Relaxed structures from a DFT study of the etch step (*N)3SiF + HF(g) + HF(g) → (*N)2SiF2 + *NH + HF(g) (HF breaking the Si-N back bond, with a second HF as the proton's relay) on amorphous Si3N4 with 4.3 NH2 and 4.3 NH per nm²

They can include metastable forms, forms that only their symmetry keeps from distorting, and reference structures, such as a clean host or a free molecule. Many lattices were held, and may come from another functional. Learned potentials proposed many of the starting structures, and made any amorphous part.

A slab (3 F, 28 H, 45 N and 31 Si atoms), relaxed in r2SCAN+rVV10 with the first 39 atoms held:
107
Lattice="10.7284 0 0 0.5929 10.8538 0 0 0 25" pbc="T T F"
H 2.188 4.547 6
H 5.754 2.33 6.18
H 10.494 4.261 6.169
H 3.997 7.335 6.398
H 6.981 8.052 6.418
H 3.483 2.948 6.589
H 6.258 10.457 6.727
H 5.228 4.859 6.786
Si 1.007 4.577 6.898
H 1.956 8.568 7.009
H 10.335 1.802 7.179
N 3.734 6.919 7.282
Si 5.192 1.868 7.478
N 3.711 2.662 7.536
N 8.811 6.255 7.483
H 2.967 10.382 7.474
N 5.474 0.144 7.553
H 8.732 0.884 7.606
H 11.187 8.916 7.608
N 0.959 6.191 7.706
Si 7.428 7.49 7.714
N 8.138 0.096 7.828
Si 4.791 5.75 7.882
Si 2.231 7.385 7.867
N 10.335 8.554 8.019
N 1.193 3.546 8.275
Si 10.277 6.88 8.401
N 3.258 10.443 8.433
Si 10.619 2.415 8.501
N 6.178 6.616 8.522
Si 6.697 0.455 8.707
N 6.376 2.136 8.839
Si 2.889 3.427 8.774
Si 9.291 9.658 8.783
Si 8.696 4.95 8.914
N 7.897 8.588 8.904
N 9.094 3.269 8.985
N 3.942 4.813 9.137
N 2.371 7.853 9.543
Si 2.26 0.792 9.617
N 0.54 1.141 9.564
Si 3.487 9.261 9.63
Si 7.495 3.03 9.839
N 9.805 5.958 9.787
N 7.274 4.742 9.892
N 3.076 2.26 9.994
N 4.98 8.624 9.998
Si 6.639 8.918 10.041
Si 6.427 6.204 10.218
N 7.102 10.532 10.343
N 9.644 10.526 10.314
Si 3.933 5.098 10.82
N 3.429 10.56 10.806
Si 10.527 0.266 10.901
Si 1.958 7.081 11.106
N 7.04 7.592 11.1
N 2.304 5.347 11.272
N 5.013 6.289 11.251
N 7.784 2.458 11.46
Si 10.023 5.758 11.452
Si 8.425 10.338 11.51
Si 3.669 2.448 11.609
N 4.648 3.791 11.583
Si 4.696 7.95 11.618
N 0.965 9.678 11.604
N 10.513 4.12 11.843
N 11.105 7.055 11.758
N 3.031 7.998 12.145
N 4.738 1.266 12.239
N 10.492 1.358 12.27
Si 9.418 2.756 12.295
Si 1.446 4.225 12.286
Si 4.369 10.706 12.268
Si 10.636 8.579 12.428
N 8.959 8.864 12.368
Si 6.446 1.772 12.547
H 5.109 4.003 12.466
N 8.711 6.02 12.512
Si 7.916 7.514 12.55
N 2.234 2.718 12.565
N 5.258 9.281 12.589
Si 2.133 9.372 12.849
N 7.383 0.388 12.898
Si 1.277 1.422 13.245
H 8.61 5.343 13.263
N 2.932 10.842 13.311
H 5.768 9.122 13.455
H 7.867 10.672 13.727
N 6.175 2.879 13.823
F 1.475 4.939 13.774
N 8.99 3.192 13.919
N 0.853 8.815 13.877
N 7.04 7.654 14.041
H 6.91 3.464 14.193
H 6.387 6.909 14.262
H 8.517 2.437 14.408
H 5.397 2.736 14.449
H 9.857 3.327 14.441
H 0.938 8.14 14.625
N 0.801 1.954 14.798
H 0.546 5.619 14.779
H 7.64 7.791 14.847
H 0.223 1.332 15.349
H 1.496 2.381 15.398
F 10.805 5.94 15.545
H 0.709 4.789 16.621
F 1.146 4.079 17.052

A slab (3 F, 28 H, 45 N and 31 Si atoms), relaxed in r2SCAN+rVV10 with the first 39 atoms held:
107
Lattice="10.7284 0 0 0.5929 10.8538 0 0 0 25" pbc="T T F"
H 2.188 4.547 6
H 5.754 2.33 6.18
H 10.494 4.261 6.169
H 3.997 7.335 6.398
H 6.981 8.052 6.418
H 3.483 2.948 6.589
H 6.258 10.457 6.727
H 5.228 4.859 6.786
Si 1.007 4.577 6.898
H 1.956 8.568 7.009
H 10.335 1.802 7.179
N 3.734 6.919 7.282
Si 5.192 1.868 7.478
N 3.711 2.662 7.536
N 8.811 6.255 7.483
H 2.967 10.382 7.474
N 5.474 0.144 7.553
H 8.732 0.884 7.606
H 11.187 8.916 7.608
N 0.959 6.191 7.706
Si 7.428 7.49 7.714
N 8.138 0.096 7.828
Si 4.791 5.75 7.882
Si 2.231 7.385 7.867
N 10.335 8.554 8.019
N 1.193 3.546 8.275
Si 10.277 6.88 8.401
N 3.258 10.443 8.433
Si 10.619 2.415 8.501
N 6.178 6.616 8.522
Si 6.697 0.455 8.707
N 6.376 2.136 8.839
Si 2.889 3.427 8.774
Si 9.291 9.658 8.783
Si 8.696 4.95 8.914
N 7.897 8.588 8.904
N 9.094 3.269 8.985
N 3.942 4.813 9.137
N 2.371 7.853 9.543
Si 2.266 0.796 9.613
N 0.546 1.146 9.554
Si 3.478 9.266 9.633
Si 7.486 3.036 9.846
N 9.838 5.911 9.791
N 7.273 4.749 9.886
N 3.079 2.263 9.991
N 4.971 8.631 9.987
Si 6.624 8.933 10.028
Si 6.423 6.213 10.223
N 7.097 10.54 10.332
N 9.641 10.54 10.306
Si 3.923 5.108 10.817
N 3.421 10.565 10.806
Si 10.527 0.276 10.886
Si 1.952 7.098 11.104
N 7.014 7.62 11.093
N 5.006 6.296 11.243
N 2.282 5.357 11.252
N 7.75 2.477 11.48
Si 9.986 5.853 11.469
Si 8.413 10.352 11.502
Si 3.651 2.452 11.612
N 4.612 3.809 11.617
Si 4.699 7.957 11.613
N 0.965 9.707 11.617
N 11.092 7.108 11.737
N 3.029 8.005 12.136
N 4.722 1.271 12.225
N 10.489 1.382 12.237
N 10.497 4.277 12.234
Si 4.362 10.709 12.268
Si 9.309 2.619 12.405
Si 1.571 4.3 12.425
Si 10.63 8.618 12.437
N 8.955 8.896 12.357
N 2.2 2.714 12.547
H 5.083 4.027 12.495
N 8.62 6.05 12.461
Si 7.888 7.567 12.542
Si 6.41 1.774 12.599
N 5.253 9.288 12.584
N 7.354 0.384 12.884
Si 2.132 9.369 12.858
H 10.281 4.596 13.231
Si 1.275 1.406 13.281
N 2.934 10.836 13.316
H 8.848 5.72 13.413
H 5.76 9.123 13.451
F 1.74 4.998 13.845
H 7.989 10.74 13.761
N 6.107 2.853 13.887
N 0.855 8.8 13.878
N 8.944 2.796 14.051
N 7.061 7.713 14.052
H 5.279 2.683 14.442
H 6.913 3.114 14.44
H 6.527 6.907 14.358
H 9.073 3.709 14.493
H 9.384 2.081 14.625
H 0.945 8.075 14.579
F 9.83 5.304 14.679
H 7.662 7.998 14.817
N 0.849 1.653 14.899
H 0.663 2.56 15.329
H 1.353 1.062 15.546
H 10.556 4.663 15.682
F 0.287 4.074 16.327

A slab (3 F, 28 H, 45 N and 31 Si atoms), relaxed in r2SCAN+rVV10 with the first 39 atoms held:
107
Lattice="10.7284 0 0 0.5929 10.8538 0 0 0 25" pbc="T T F"
H 2.188 4.547 6
H 5.754 2.33 6.18
H 10.494 4.261 6.169
H 3.997 7.335 6.398
H 6.981 8.052 6.418
H 3.483 2.948 6.589
H 6.258 10.457 6.727
H 5.228 4.859 6.786
Si 1.007 4.577 6.898
H 1.956 8.568 7.009
H 10.335 1.802 7.179
N 3.734 6.919 7.282
Si 5.192 1.868 7.478
N 3.711 2.662 7.536
N 8.811 6.255 7.483
H 2.967 10.382 7.474
N 5.474 0.144 7.553
H 8.732 0.884 7.606
H 11.187 8.916 7.608
N 0.959 6.191 7.706
Si 7.428 7.49 7.714
N 8.138 0.096 7.828
Si 4.791 5.75 7.882
Si 2.231 7.385 7.867
N 10.335 8.554 8.019
N 1.193 3.546 8.275
Si 10.277 6.88 8.401
N 3.258 10.443 8.433
Si 10.619 2.415 8.501
N 6.178 6.616 8.522
Si 6.697 0.455 8.707
N 6.376 2.136 8.839
Si 2.889 3.427 8.774
Si 9.291 9.658 8.783
Si 8.696 4.95 8.914
N 7.897 8.588 8.904
N 9.094 3.269 8.985
N 3.942 4.813 9.137
N 2.371 7.853 9.543
N 0.55 1.144 9.546
Si 2.269 0.796 9.61
Si 3.478 9.266 9.633
Si 7.487 3.034 9.842
N 9.837 5.914 9.799
N 7.273 4.748 9.887
N 3.086 2.261 9.986
N 4.971 8.632 9.986
Si 6.625 8.931 10.028
Si 6.42 6.213 10.225
N 7.097 10.54 10.33
N 9.641 10.549 10.299
Si 3.918 5.113 10.816
N 3.426 10.568 10.805
Si 10.534 0.266 10.873
Si 1.947 7.11 11.113
N 7.01 7.619 11.096
N 5.001 6.299 11.243
N 2.277 5.365 11.255
N 7.755 2.467 11.47
Si 9.986 5.859 11.479
Si 8.416 10.357 11.496
Si 3.658 2.454 11.604
N 4.612 3.814 11.61
Si 4.699 7.962 11.615
N 0.975 9.694 11.589
N 11.091 7.109 11.764
N 3.03 8.015 12.14
N 4.73 1.275 12.221
N 10.495 1.376 12.222
N 10.489 4.268 12.247
N 8.951 8.896 12.335
Si 4.368 10.714 12.265
Si 9.313 2.612 12.394
Si 1.572 4.3 12.425
Si 10.625 8.634 12.45
N 2.205 2.717 12.534
H 5.09 4.027 12.485
N 8.619 6.055 12.471
Si 6.416 1.774 12.591
Si 7.878 7.576 12.552
N 5.252 9.293 12.588
N 7.37 0.391 12.888
Si 2.132 9.387 12.855
H 10.282 4.578 13.246
N 2.346 0.003 13.312
Si 1.272 1.41 13.253
H 8.773 5.65 13.398
H 5.802 9.144 13.435
H 7.922 10.689 13.732
N 6.109 2.869 13.866
F 1.742 4.984 13.852
N 0.846 8.879 13.87
N 8.931 2.767 14.037
N 7.047 7.748 14.053
H 6.369 7.028 14.283
H 5.29 2.703 14.433
H 6.915 3.173 14.396
H 9.122 1.93 14.575
H 9.17 3.616 14.555
H 0.815 8.292 14.691
F 9.859 5.121 14.761
H 7.729 7.791 14.812
N 0.836 1.697 14.873
H 0.466 2.59 15.169
H 9.766 6.389 15.155
F 9.632 7.371 15.35
H 1.487 1.334 15.555

A slab (3 F, 28 H, 45 N and 31 Si atoms), relaxed in r2SCAN+rVV10 with the first 39 atoms held:
107
Lattice="10.7284 0 0 0.5929 10.8538 0 0 0 25" pbc="T T F"
H 2.188 4.547 6
H 5.754 2.33 6.18
H 10.494 4.261 6.169
H 3.997 7.335 6.398
H 6.981 8.052 6.418
H 3.483 2.948 6.589
H 6.258 10.457 6.727
H 5.228 4.859 6.786
Si 1.007 4.577 6.898
H 1.956 8.568 7.009
H 10.335 1.802 7.179
N 3.734 6.919 7.282
Si 5.192 1.868 7.478
N 3.711 2.662 7.536
N 8.811 6.255 7.483
H 2.967 10.382 7.474
N 5.474 0.144 7.553
H 8.732 0.884 7.606
H 11.187 8.916 7.608
N 0.959 6.191 7.706
Si 7.428 7.49 7.714
N 8.138 0.096 7.828
Si 4.791 5.75 7.882
Si 2.231 7.385 7.867
N 10.335 8.554 8.019
N 1.193 3.546 8.275
Si 10.277 6.88 8.401
N 3.258 10.443 8.433
Si 10.619 2.415 8.501
N 6.178 6.616 8.522
Si 6.697 0.455 8.707
N 6.376 2.136 8.839
Si 2.889 3.427 8.774
Si 9.291 9.658 8.783
Si 8.696 4.95 8.914
N 7.897 8.588 8.904
N 9.094 3.269 8.985
N 3.942 4.813 9.137
N 2.371 7.853 9.543
Si 2.259 0.79 9.619
N 0.54 1.143 9.558
Si 3.497 9.258 9.63
Si 7.488 3.028 9.842
N 9.812 5.972 9.778
N 7.281 4.743 9.901
N 3.039 2.275 10.023
N 4.992 8.625 10.003
Si 6.649 8.921 10.048
Si 6.453 6.216 10.219
N 7.111 10.533 10.345
N 9.65 10.529 10.314
Si 3.974 5.117 10.812
N 3.44 10.559 10.801
Si 10.533 0.268 10.901
H 0.243 3.686 10.938
Si 1.986 7.104 11.137
N 7.066 7.599 11.104
N 5.051 6.298 11.256
N 7.737 2.414 11.449
N 2.394 5.392 11.418
Si 10.047 5.74 11.439
Si 8.435 10.329 11.514
Si 3.688 2.452 11.616
N 4.68 3.787 11.553
N 10.317 4.04 11.63
Si 4.716 7.96 11.628
N 0.975 9.683 11.599
N 0.398 7.05 11.756
N 4.754 1.258 12.213
N 3.052 8.04 12.153
N 10.515 1.388 12.25
Si 9.356 2.732 12.262
Si 4.379 10.711 12.263
H 5.174 4.003 12.415
Si 10.654 8.575 12.429
N 8.98 8.859 12.367
Si 6.443 1.743 12.547
N 8.775 6.032 12.538
Si 7.945 7.505 12.557
N 5.275 9.292 12.6
N 2.339 2.785 12.708
N 7.393 0.37 12.907
Si 2.223 4.49 12.898
Si 2.141 9.412 12.85
Si 1.283 1.485 13.243
H 8.572 5.297 13.213
N 2.345 0.039 13.292
H 5.825 9.153 13.444
H 7.908 10.664 13.745
N 6.184 2.831 13.84
F 0.988 4.934 13.822
N 8.995 3.241 13.875
F 3.412 4.946 13.88
N 0.87 8.843 13.873
N 7.045 7.638 14.034
H 6.851 3.522 14.146
H 6.308 6.954 14.181
H 5.312 2.838 14.346
H 8.478 2.558 14.419
H 9.875 3.381 14.373
H 0.932 8.199 14.648
H 10.596 5.988 14.699
N 0.758 1.901 14.826
H 7.655 7.61 14.846
H 10.786 1.275 15.208
F 10.164 6.548 15.31
H 1.507 1.989 15.502

A slab (3 F, 28 H, 45 N and 31 Si atoms), relaxed in r2SCAN+rVV10 with the first 39 atoms held:
107
Lattice="10.7284 0 0 0.5929 10.8538 0 0 0 25" pbc="T T F"
H 2.188 4.547 6
H 5.754 2.33 6.18
H 10.494 4.261 6.169
H 3.997 7.335 6.398
H 6.981 8.052 6.418
H 3.483 2.948 6.589
H 6.258 10.457 6.727
H 5.228 4.859 6.786
Si 1.007 4.577 6.898
H 1.956 8.568 7.009
H 10.335 1.802 7.179
N 3.734 6.919 7.282
Si 5.192 1.868 7.478
N 3.711 2.662 7.536
N 8.811 6.255 7.483
H 2.967 10.382 7.474
N 5.474 0.144 7.553
H 8.732 0.884 7.606
H 11.187 8.916 7.608
N 0.959 6.191 7.706
Si 7.428 7.49 7.714
N 8.138 0.096 7.828
Si 4.791 5.75 7.882
Si 2.231 7.385 7.867
N 10.335 8.554 8.019
N 1.193 3.546 8.275
Si 10.277 6.88 8.401
N 3.258 10.443 8.433
Si 10.619 2.415 8.501
N 6.178 6.616 8.522
Si 6.697 0.455 8.707
N 6.376 2.136 8.839
Si 2.889 3.427 8.774
Si 9.291 9.658 8.783
Si 8.696 4.95 8.914
N 7.897 8.588 8.904
N 9.094 3.269 8.985
N 3.942 4.813 9.137
N 2.371 7.853 9.543
Si 2.254 0.789 9.618
N 0.536 1.133 9.555
Si 3.49 9.259 9.631
Si 7.499 3.03 9.839
N 9.802 5.96 9.781
N 7.273 4.741 9.889
N 3.039 2.276 10.024
N 4.984 8.628 9.999
Si 6.641 8.917 10.043
Si 6.43 6.205 10.217
N 7.106 10.531 10.343
N 9.648 10.516 10.315
Si 3.934 5.101 10.821
N 3.432 10.562 10.805
Si 10.527 0.264 10.897
Si 1.966 7.081 11.105
N 7.04 7.591 11.102
N 5.015 6.29 11.237
N 2.311 5.35 11.283
Si 10.029 5.76 11.442
N 7.799 2.46 11.457
Si 8.429 10.319 11.511
Si 3.691 2.447 11.61
N 4.652 3.798 11.599
Si 4.706 7.945 11.62
N 0.963 9.689 11.622
N 11.109 7.059 11.736
N 10.531 4.113 11.799
N 3.037 8.003 12.133
N 4.749 1.265 12.239
N 10.513 1.378 12.254
Si 9.43 2.776 12.281
Si 1.43 4.278 12.332
Si 4.38 10.703 12.265
Si 10.643 8.568 12.429
N 8.965 8.849 12.375
H 5.106 4.049 12.473
N 8.72 6.012 12.503
Si 6.472 1.768 12.557
Si 7.914 7.499 12.559
N 5.263 9.279 12.59
N 2.28 2.754 12.679
Si 2.142 9.362 12.848
N 7.398 0.376 12.89
H 8.617 5.32 13.243
Si 1.257 1.392 13.254
N 2.938 10.843 13.305
H 5.771 9.111 13.456
H 7.913 10.687 13.739
F 1.386 4.964 13.784
N 6.237 2.815 13.87
H 2.964 3.117 13.916
N 9.024 3.249 13.893
N 0.872 8.78 13.879
N 7.02 7.625 14.03
H 6.851 3.579 14.101
H 6.346 6.895 14.247
H 8.476 2.576 14.42
H 5.36 2.825 14.37
H 9.879 3.412 14.421
F 4.706 5.545 14.511
H 1.006 8.04 14.557
H 4.164 4.78 14.679
N 0.772 1.867 14.826
F 3.479 3.356 14.798
H 7.581 7.806 14.854
H 0.075 1.272 15.258
H 1.526 2.03 15.483

A slab (3 F, 28 H, 45 N and 31 Si atoms), relaxed in r2SCAN+rVV10 with the first 39 atoms held:
107
Lattice="10.7284 0 0 0.5929 10.8538 0 0 0 25" pbc="T T F"
H 2.188 4.547 6
H 5.754 2.33 6.18
H 10.494 4.261 6.169
H 3.997 7.335 6.398
H 6.981 8.052 6.418
H 3.483 2.948 6.589
H 6.258 10.457 6.727
H 5.228 4.859 6.786
Si 1.007 4.577 6.898
H 1.956 8.568 7.009
H 10.335 1.802 7.179
N 3.734 6.919 7.282
Si 5.192 1.868 7.478
N 3.711 2.662 7.536
N 8.811 6.255 7.483
H 2.967 10.382 7.474
N 5.474 0.144 7.553
H 8.732 0.884 7.606
H 11.187 8.916 7.608
N 0.959 6.191 7.706
Si 7.428 7.49 7.714
N 8.138 0.096 7.828
Si 4.791 5.75 7.882
Si 2.231 7.385 7.867
N 10.335 8.554 8.019
N 1.193 3.546 8.275
Si 10.277 6.88 8.401
N 3.258 10.443 8.433
Si 10.619 2.415 8.501
N 6.178 6.616 8.522
Si 6.697 0.455 8.707
N 6.376 2.136 8.839
Si 2.889 3.427 8.774
Si 9.291 9.658 8.783
Si 8.696 4.95 8.914
N 7.897 8.588 8.904
N 9.094 3.269 8.985
N 3.942 4.813 9.137
N 2.371 7.853 9.543
Si 2.267 0.795 9.616
N 0.548 1.141 9.555
Si 3.489 9.26 9.63
Si 7.494 3.034 9.838
N 9.8 5.959 9.786
N 7.274 4.743 9.892
N 3.06 2.279 10.021
N 4.985 8.636 9.991
Si 6.64 8.92 10.043
Si 6.422 6.206 10.219
N 7.11 10.535 10.342
N 9.653 10.538 10.304
Si 3.921 5.097 10.816
N 3.439 10.567 10.801
Si 10.539 0.265 10.888
Si 1.967 7.076 11.106
N 7.019 7.598 11.116
N 4.994 6.296 11.207
N 2.3 5.341 11.288
N 7.781 2.467 11.466
Si 10.02 5.763 11.453
Si 8.439 10.337 11.499
Si 3.671 2.462 11.627
N 4.646 3.81 11.632
Si 4.715 7.946 11.613
N 0.975 9.685 11.603
N 11.108 7.058 11.738
N 10.511 4.118 11.826
N 3.043 7.999 12.133
N 4.746 1.276 12.234
N 10.508 1.363 12.253
Si 9.437 2.762 12.287
Si 1.429 4.264 12.349
N 8.975 8.867 12.34
Si 4.382 10.703 12.261
Si 10.648 8.576 12.414
Si 6.458 1.76 12.537
H 4.955 4.186 12.527
N 8.719 6.038 12.518
Si 7.917 7.531 12.564
N 5.268 9.284 12.584
N 2.254 2.737 12.658
Si 2.148 9.36 12.839
N 7.403 0.386 12.897
H 8.505 5.338 13.22
Si 1.262 1.385 13.255
N 2.945 10.834 13.299
H 5.772 9.099 13.452
H 7.838 10.644 13.699
F 1.384 4.947 13.801
N 9.034 3.121 13.939
H 6.028 4.176 13.943
N 0.868 8.793 13.868
N 6.238 2.763 13.961
F 5.83 5.191 13.954
H 3.065 2.994 14.137
N 7.087 7.732 14.061
H 9.834 3.556 14.392
H 6.55 6.921 14.363
H 8.907 2.251 14.451
H 5.449 2.47 14.535
H 7.093 2.861 14.502
H 0.994 8.056 14.55
N 0.782 1.802 14.846
H 7.691 8.034 14.816
F 3.536 2.953 14.983
H 0.166 1.125 15.282
H 1.56 1.981 15.473

A slab (3 F, 28 H, 45 N and 31 Si atoms), relaxed in r2SCAN+rVV10 with the first 39 atoms held:
107
Lattice="10.7284 0 0 0.5929 10.8538 0 0 0 25" pbc="T T F"
H 2.188 4.547 6
H 5.754 2.33 6.18
H 10.494 4.261 6.169
H 3.997 7.335 6.398
H 6.981 8.052 6.418
H 3.483 2.948 6.589
H 6.258 10.457 6.727
H 5.228 4.859 6.786
Si 1.007 4.577 6.898
H 1.956 8.568 7.009
H 10.335 1.802 7.179
N 3.734 6.919 7.282
Si 5.192 1.868 7.478
N 3.711 2.662 7.536
N 8.811 6.255 7.483
H 2.967 10.382 7.474
N 5.474 0.144 7.553
H 8.732 0.884 7.606
H 11.187 8.916 7.608
N 0.959 6.191 7.706
Si 7.428 7.49 7.714
N 8.138 0.096 7.828
Si 4.791 5.75 7.882
Si 2.231 7.385 7.867
N 10.335 8.554 8.019
N 1.193 3.546 8.275
Si 10.277 6.88 8.401
N 3.258 10.443 8.433
Si 10.619 2.415 8.501
N 6.178 6.616 8.522
Si 6.697 0.455 8.707
N 6.376 2.136 8.839
Si 2.889 3.427 8.774
Si 9.291 9.658 8.783
Si 8.696 4.95 8.914
N 7.897 8.588 8.904
N 9.094 3.269 8.985
N 3.942 4.813 9.137
N 2.371 7.853 9.543
Si 2.263 0.795 9.616
N 0.542 1.14 9.558
Si 3.488 9.263 9.629
Si 7.499 3.023 9.845
N 9.8 5.961 9.786
N 7.287 4.745 9.921
N 3.081 2.26 9.992
N 4.983 8.622 9.999
Si 6.642 8.914 10.044
Si 6.414 6.199 10.209
N 7.104 10.529 10.343
N 9.649 10.526 10.315
Si 3.921 5.099 10.825
N 3.432 10.56 10.803
Si 10.536 0.27 10.903
Si 1.953 7.081 11.108
N 7.059 7.567 11.086
N 2.292 5.35 11.274
N 5.009 6.292 11.25
Si 10.052 5.754 11.438
N 7.791 2.449 11.459
Si 8.428 10.353 11.511
Si 3.657 2.452 11.616
N 4.637 3.796 11.593
Si 4.678 7.951 11.615
N 0.971 9.677 11.6
N 10.502 4.115 11.814
N 11.094 7.066 11.755
N 3.026 7.995 12.145
N 4.736 1.27 12.237
N 10.51 1.351 12.273
Si 9.444 2.737 12.295
Si 1.437 4.234 12.319
Si 4.371 10.708 12.266
Si 10.642 8.593 12.433
N 8.962 8.87 12.375
H 5.086 4.006 12.484
Si 7.897 7.556 12.544
Si 6.445 1.776 12.556
N 2.215 2.716 12.552
N 8.792 6.06 12.617
N 5.269 9.277 12.576
H 8.207 5.249 12.828
N 7.383 0.39 12.904
Si 2.134 9.369 12.851
Si 1.306 1.415 13.288
N 2.94 10.824 13.312
H 5.727 9.124 13.471
H 7.876 10.676 13.735
N 6.178 2.896 13.822
F 1.394 4.911 13.778
N 9.003 3.153 13.912
H 9.438 6.2 13.899
N 0.859 8.811 13.876
N 7 7.634 14.02
H 6.982 3.342 14.249
H 6.261 6.95 14.153
H 9.714 3.661 14.428
H 8.765 2.346 14.48
H 5.414 2.723 14.46
H 0.929 8.099 14.591
H 7.597 7.608 14.842
N 1.01 1.81 14.903
F 9.809 6.436 14.853
H 0.838 2.746 15.242
H 0.698 1.105 15.553
H 10.358 5.245 15.693
F 10.566 4.436 16.152

A slab (3 F, 28 H, 45 N and 31 Si atoms), relaxed in r2SCAN+rVV10 with the first 39 atoms held:
107
Lattice="10.7284 0 0 0.5929 10.8538 0 0 0 25" pbc="T T F"
H 2.188 4.547 6
H 5.754 2.33 6.18
H 10.494 4.261 6.169
H 3.997 7.335 6.398
H 6.981 8.052 6.418
H 3.483 2.948 6.589
H 6.258 10.457 6.727
H 5.228 4.859 6.786
Si 1.007 4.577 6.898
H 1.956 8.568 7.009
H 10.335 1.802 7.179
N 3.734 6.919 7.282
Si 5.192 1.868 7.478
N 3.711 2.662 7.536
N 8.811 6.255 7.483
H 2.967 10.382 7.474
N 5.474 0.144 7.553
H 8.732 0.884 7.606
H 11.187 8.916 7.608
N 0.959 6.191 7.706
Si 7.428 7.49 7.714
N 8.138 0.096 7.828
Si 4.791 5.75 7.882
Si 2.231 7.385 7.867
N 10.335 8.554 8.019
N 1.193 3.546 8.275
Si 10.277 6.88 8.401
N 3.258 10.443 8.433
Si 10.619 2.415 8.501
N 6.178 6.616 8.522
Si 6.697 0.455 8.707
N 6.376 2.136 8.839
Si 2.889 3.427 8.774
Si 9.291 9.658 8.783
Si 8.696 4.95 8.914
N 7.897 8.588 8.904
N 9.094 3.269 8.985
N 3.942 4.813 9.137
N 2.371 7.853 9.543
Si 2.264 0.794 9.618
N 0.544 1.144 9.563
Si 3.489 9.261 9.63
Si 7.494 3.031 9.84
N 9.801 5.963 9.786
N 7.275 4.744 9.892
N 3.076 2.267 10.004
N 4.982 8.626 9.994
Si 6.638 8.92 10.04
Si 6.427 6.206 10.218
N 7.102 10.534 10.341
N 9.645 10.53 10.309
Si 3.932 5.096 10.82
N 3.432 10.56 10.806
Si 10.525 0.271 10.896
Si 1.964 7.083 11.106
N 7.028 7.598 11.109
N 5.009 6.289 11.237
N 2.309 5.349 11.295
Si 10.022 5.764 11.45
N 7.781 2.465 11.461
Si 8.426 10.337 11.505
Si 3.666 2.45 11.624
N 4.645 3.797 11.609
Si 4.709 7.948 11.617
N 0.969 9.687 11.603
N 10.511 4.118 11.814
N 11.11 7.058 11.751
N 3.037 7.999 12.141
N 4.738 1.268 12.243
N 10.481 1.366 12.263
Si 9.41 2.768 12.286
Si 1.432 4.22 12.286
Si 4.375 10.705 12.267
Si 10.642 8.581 12.42
N 8.968 8.864 12.355
H 5.053 4.073 12.497
N 8.715 6.028 12.512
Si 6.446 1.771 12.557
N 2.226 2.718 12.586
Si 7.919 7.521 12.555
N 5.255 9.279 12.594
Si 2.141 9.374 12.842
N 7.381 0.383 12.889
Si 1.261 1.406 13.235
H 8.601 5.333 13.247
N 2.937 10.845 13.308
H 5.808 9.122 13.434
H 7.889 10.686 13.733
F 1.374 4.925 13.787
N 6.216 2.794 13.902
N 9 3.244 13.899
N 0.859 8.814 13.871
N 7.061 7.688 14.045
H 6.807 3.587 14.102
H 5.301 2.879 14.317
H 6.417 6.944 14.302
H 8.446 2.572 14.421
H 9.853 3.4 14.433
F 5.018 5.517 14.516
H 2.207 5.906 14.565
H 0.981 8.127 14.602
N 0.755 1.85 14.818
H 4.196 5.925 14.768
H 7.656 7.897 14.837
F 2.771 6.452 15.117
H 10.745 1.264 15.191
H 1.506 1.883 15.498

A slab (2 F, 27 H, 45 N and 31 Si atoms), relaxed in r2SCAN+rVV10 with the first 39 atoms held:
105
Lattice="10.7284 0 0 0.5929 10.8538 0 0 0 25" pbc="T T F"
H 2.188 4.547 6
H 5.754 2.33 6.18
H 10.494 4.261 6.169
H 3.997 7.335 6.398
H 6.981 8.052 6.418
H 3.483 2.948 6.589
H 6.258 10.457 6.727
H 5.228 4.859 6.786
Si 1.007 4.577 6.898
H 1.956 8.568 7.009
H 10.335 1.802 7.179
N 3.734 6.919 7.282
Si 5.192 1.868 7.478
N 3.711 2.662 7.536
N 8.811 6.255 7.483
H 2.967 10.382 7.474
N 5.474 0.144 7.553
H 8.732 0.884 7.606
H 11.187 8.916 7.608
N 0.959 6.191 7.706
Si 7.428 7.49 7.714
N 8.138 0.096 7.828
Si 4.791 5.75 7.882
Si 2.231 7.385 7.867
N 10.335 8.554 8.019
N 1.193 3.546 8.275
Si 10.277 6.88 8.401
N 3.258 10.443 8.433
Si 10.619 2.415 8.501
N 6.178 6.616 8.522
Si 6.697 0.455 8.707
N 6.376 2.136 8.839
Si 2.889 3.427 8.774
Si 9.291 9.658 8.783
Si 8.696 4.95 8.914
N 7.897 8.588 8.904
N 9.094 3.269 8.985
N 3.942 4.813 9.137
N 2.371 7.853 9.543
Si 2.258 0.79 9.618
N 0.539 1.141 9.556
Si 3.493 9.26 9.632
Si 7.489 3.027 9.843
N 9.808 5.974 9.777
N 7.282 4.743 9.906
N 3.047 2.269 10.014
N 4.99 8.629 10.002
Si 6.648 8.923 10.046
Si 6.45 6.215 10.217
N 7.113 10.533 10.347
N 9.654 10.522 10.316
Si 3.974 5.111 10.816
N 3.427 10.56 10.808
Si 10.533 0.271 10.905
H 0.228 3.696 10.927
Si 1.986 7.094 11.131
N 7.063 7.599 11.103
N 5.049 6.297 11.254
N 7.742 2.407 11.448
N 2.392 5.386 11.415
Si 10.045 5.744 11.439
Si 8.439 10.329 11.515
Si 3.682 2.449 11.612
N 4.679 3.782 11.556
N 10.297 4.046 11.616
Si 4.713 7.959 11.625
N 0.966 9.691 11.624
N 0.395 7.051 11.736
N 3.049 8.034 12.147
N 4.748 1.256 12.219
N 10.518 1.395 12.246
Si 9.366 2.723 12.254
Si 4.369 10.711 12.271
H 5.173 3.986 12.424
Si 10.656 8.562 12.429
N 8.981 8.859 12.378
Si 6.443 1.739 12.551
N 8.794 6.051 12.563
Si 7.941 7.513 12.555
N 5.264 9.291 12.599
N 2.321 2.776 12.679
N 7.397 0.368 12.908
Si 2.22 4.477 12.896
Si 2.137 9.394 12.859
H 8.461 5.284 13.137
N 2.335 0.022 13.313
Si 1.283 1.469 13.265
H 5.814 9.149 13.441
N 6.2 2.86 13.817
F 0.988 4.881 13.832
H 7.941 10.675 13.756
N 9.038 3.231 13.883
F 3.414 4.939 13.868
N 0.882 8.773 13.879
N 7.015 7.63 14.019
H 6.989 3.351 14.214
H 9.787 3.829 14.216
H 6.294 6.93 14.165
H 5.396 2.783 14.421
H 8.924 2.467 14.541
H 1.018 8.041 14.562
N 0.822 1.701 14.899
H 7.585 7.673 14.856
H 0.557 2.616 15.231
H 1.455 1.267 15.556
